Relaxed structures: I41/amd Sn(110) on P63/mmc ScTe(10-10)

9 cells of Sn(110) on 2 of ScTe(10-10), with [1-10] along [1-210]; the film is strained by −0.1% and −4.3% in the plane and +1.7% along its normal. The learned potential PET-MAD placed the film on the substrate, for up to three pairs of terminations. DFT then relaxed up to 6 Å on each side of the interface, with the rest of the substrate held and the rest of the film rigid, and the same atoms of each slab alone.

The interface (32 Sc, 54 Sn and 32 Te atoms), relaxed in r2SCAN+rVV10:
118
Lattice="-8.2443 0 0 -4.1222 -13.7181 0 0 0 40.32" pbc="T T F"
Te -6.186 -3.429 6.601
Te -2.063 -3.429 6.601
Sc -8.248 -5.07 7.952
Sc -4.126 -5.07 7.952
Sc -8.249 -1.787 7.962
Sc -4.126 -1.787 7.962
Te -10.307 -13.523 8.605
Te -6.185 -13.523 8.605
Te -10.309 -7.052 8.608
Te -6.186 -7.052 8.608
Sc -8.249 -12.179 10.151
Sc -4.127 -12.179 10.151
Sc -8.248 -8.396 10.152
Sc -4.126 -8.396 10.152
Te -8.247 -3.433 10.223
Te -4.125 -3.433 10.223
Te -10.31 -10.289 11.093
Te -6.188 -10.289 11.093
Sc -6.185 -5.351 11.095
Sc -2.063 -5.351 11.095
Sc -6.185 -1.507 11.088
Sc -2.062 -1.507 11.088
Te -8.246 -6.836 12.426
Te -4.124 -6.836 12.426
Te -8.246 -0.022 12.424
Te -4.124 -0.022 12.424
Sc -10.305 -12.082 13.537
Sc -6.183 -12.082 13.537
Sc -10.305 -8.495 13.537
Sc -6.183 -8.495 13.537
Te -6.183 -3.429 13.537
Te -2.061 -3.429 13.537
Te -8.244 -10.289 14.727
Te -4.122 -10.289 14.727
Sc -8.244 -5.223 14.727
Sc -4.122 -5.223 14.727
Sc -8.244 -1.636 14.727
Sc -4.122 -1.636 14.727
Te -10.306 -13.693 15.878
Te -6.186 -13.668 15.904
Te -10.309 -6.902 15.899
Te -6.188 -6.881 15.877
Te -8.241 -3.423 17.103
Te -4.142 -3.427 17.104
Sc -8.288 -12.133 17.183
Sc -4.086 -12.131 17.174
Sc -8.218 -8.444 17.159
Sc -4.159 -8.444 17.159
Te -6.189 -10.333 18.193
Te -10.313 -10.233 18.214
Sc -6.202 -5.296 18.175
Sc -2.068 -5.259 18.159
Sc -2.074 -1.594 18.168
Sc -6.185 -1.55 18.179
Te -8.27 -6.642 19.603
Te -4.127 -6.628 19.6
Te -8.267 -0.225 19.613
Te -4.114 -0.229 19.63
Sc -10.308 -12.107 20.435
Sc -6.193 -8.476 20.418
Sc -6.195 -12.124 20.623
Sc -10.329 -8.401 20.689
Te -8.262 -10.271 21.391
Te -4.131 -10.298 21.404
Sn -2.193 -6.366 23.044
Sn -6.362 -4.881 23.049
Sn -2.297 -3.339 22.974
Sn -6.264 -1.879 23.047
Sn -2.078 -0.291 23.116
Sn -10.292 -12.565 23.436
Sn -6.272 -7.878 23.358
Sn -6.198 -11.019 23.755
Sn -10.256 -9.388 23.762
Sn -8.478 -2.312 25.031
Sn -4.242 -6.807 25.147
Sn -8.526 -5.317 25.058
Sn -4.389 -3.756 25.066
Sn -4.239 -0.734 25.104
Sn -4.251 -12.996 25.298
Sn -8.213 -8.262 25.52
Sn -8.454 -11.436 25.572
Sn -4.207 -9.851 25.668
Sn -2.231 -4.712 27.414
Sn -6.342 -3.176 27.412
Sn -2.175 -1.681 27.442
Sn -6.318 -12.377 27.52
Sn -10.481 -7.735 27.479
Sn -6.331 -6.198 27.459
Sn -6.318 -0.185 27.483
Sn -10.456 -10.831 27.595
Sn -6.347 -9.289 27.564
Sn -8.411 -13.033 29.549
Sn -4.289 -11.509 29.549
Sn -8.411 -9.985 29.549
Sn -4.289 -8.461 29.549
Sn -8.411 -6.936 29.549
Sn -4.289 -5.412 29.549
Sn -8.411 -3.888 29.549
Sn -4.289 -2.364 29.549
Sn -8.411 -0.84 29.549
Sn -10.471 -12.282 31.709
Sn -6.349 -10.758 31.709
Sn -10.471 -9.233 31.709
Sn -6.349 -7.709 31.709
Sn -2.227 -6.185 31.709
Sn -6.349 -4.661 31.709
Sn -2.227 -3.136 31.709
Sn -6.349 -1.612 31.709
Sn -2.227 -0.088 31.709
Sn -4.287 -13.038 33.725
Sn -8.409 -11.514 33.725
Sn -4.287 -9.99 33.725
Sn -8.409 -8.466 33.725
Sn -4.287 -6.941 33.725
Sn -8.409 -5.417 33.725
Sn -4.287 -3.893 33.725
Sn -8.409 -2.369 33.725
Sn -4.287 -0.844 33.725

The slab of P63/mmc ScTe(10-10) alone (32 Sc and 32 Te atoms), relaxed in r2SCAN+rVV10:
64
Lattice="-8.2443 0 0 -4.1222 -13.7181 0 0 0 28.8" pbc="T T F"
Te -6.186 -3.429 6.859
Te -2.063 -3.429 6.859
Sc -8.248 -5.07 8.211
Sc -4.126 -5.07 8.211
Sc -8.249 -1.787 8.221
Sc -4.126 -1.787 8.221
Te -10.307 -13.523 8.863
Te -6.185 -13.523 8.863
Te -10.309 -7.052 8.866
Te -6.186 -7.052 8.866
Sc -8.249 -12.179 10.409
Sc -4.127 -12.179 10.409
Sc -8.248 -8.396 10.41
Sc -4.126 -8.396 10.41
Te -8.247 -3.433 10.481
Te -4.125 -3.433 10.481
Sc -6.185 -1.507 11.346
Sc -2.062 -1.507 11.346
Te -10.31 -10.289 11.351
Te -6.188 -10.289 11.351
Sc -6.185 -5.351 11.354
Sc -2.063 -5.351 11.354
Te -8.246 -6.836 12.684
Te -4.124 -6.836 12.684
Te -8.246 -0.022 12.683
Te -4.124 -0.022 12.683
Sc -10.305 -12.082 13.795
Sc -6.183 -12.082 13.795
Sc -10.305 -8.495 13.795
Sc -6.183 -8.495 13.795
Te -6.183 -3.429 13.795
Te -2.061 -3.429 13.795
Te -8.244 -10.289 14.985
Te -4.122 -10.289 14.985
Sc -8.244 -5.223 14.985
Sc -4.122 -5.223 14.985
Sc -8.244 -1.636 14.985
Sc -4.122 -1.636 14.985
Te -10.305 -13.683 16.126
Te -6.183 -13.683 16.127
Te -10.307 -6.896 16.129
Te -6.185 -6.895 16.128
Te -8.246 -3.431 17.412
Te -4.124 -3.43 17.412
Sc -8.245 -12.187 17.456
Sc -4.121 -12.187 17.456
Sc -8.245 -8.389 17.462
Sc -4.125 -8.389 17.463
Te -10.306 -10.289 18.343
Te -6.184 -10.29 18.343
Sc -6.185 -5.356 18.422
Sc -2.063 -5.355 18.422
Sc -6.187 -1.505 18.419
Sc -2.065 -1.506 18.419
Te -8.246 -6.666 19.959
Te -4.123 -6.666 19.959
Te -8.248 -0.192 19.954
Te -4.126 -0.192 19.954
Sc -10.308 -11.929 20.617
Sc -6.186 -11.929 20.618
Sc -10.308 -8.649 20.618
Sc -6.186 -8.649 20.616
Te -8.247 -10.29 21.957
Te -4.125 -10.29 21.957

The strained slab of I41/amd Sn(110) alone (54 Sn atoms), relaxed in r2SCAN+rVV10:
54
Lattice="-8.2443 0 0 -4.1222 -13.7181 0 0 0 24" pbc="T T F"
Sn -10.35 -12.617 6.766
Sn -6.225 -11.092 6.767
Sn -10.348 -9.567 6.765
Sn -6.226 -8.043 6.767
Sn -2.107 -6.519 6.768
Sn -6.229 -4.994 6.765
Sn -2.107 -3.47 6.766
Sn -6.228 -1.947 6.767
Sn -2.106 -0.422 6.767
Sn -4.322 -12.781 8.737
Sn -8.444 -11.256 8.735
Sn -4.319 -9.732 8.736
Sn -8.444 -8.208 8.736
Sn -4.323 -6.683 8.736
Sn -8.445 -5.159 8.735
Sn -4.323 -3.635 8.735
Sn -8.445 -2.111 8.735
Sn -4.322 -0.586 8.736
Sn -6.399 -12.436 10.979
Sn -10.521 -10.912 10.978
Sn -6.399 -9.388 10.978
Sn -10.522 -7.864 10.978
Sn -6.4 -6.34 10.979
Sn -2.278 -4.815 10.978
Sn -6.4 -3.291 10.979
Sn -2.277 -1.767 10.979
Sn -6.4 -0.243 10.979
Sn -8.537 -12.836 13.037
Sn -4.415 -11.312 13.037
Sn -8.537 -9.788 13.037
Sn -4.415 -8.263 13.037
Sn -8.537 -6.739 13.037
Sn -4.415 -5.215 13.037
Sn -8.537 -3.691 13.037
Sn -4.415 -2.167 13.037
Sn -0.293 -0.642 13.037
Sn -6.475 -13.609 15.197
Sn -10.597 -12.085 15.197
Sn -6.475 -10.56 15.197
Sn -10.597 -9.036 15.197
Sn -6.475 -7.512 15.197
Sn -2.353 -5.988 15.197
Sn -6.475 -4.464 15.197
Sn -2.353 -2.939 15.197
Sn -6.475 -1.415 15.197
Sn -4.413 -12.841 17.213
Sn -8.535 -11.317 17.213
Sn -4.413 -9.793 17.213
Sn -8.536 -8.268 17.213
Sn -4.413 -6.744 17.213
Sn -8.535 -5.22 17.213
Sn -4.413 -3.696 17.213
Sn -8.535 -2.171 17.213
Sn -4.413 -0.647 17.213
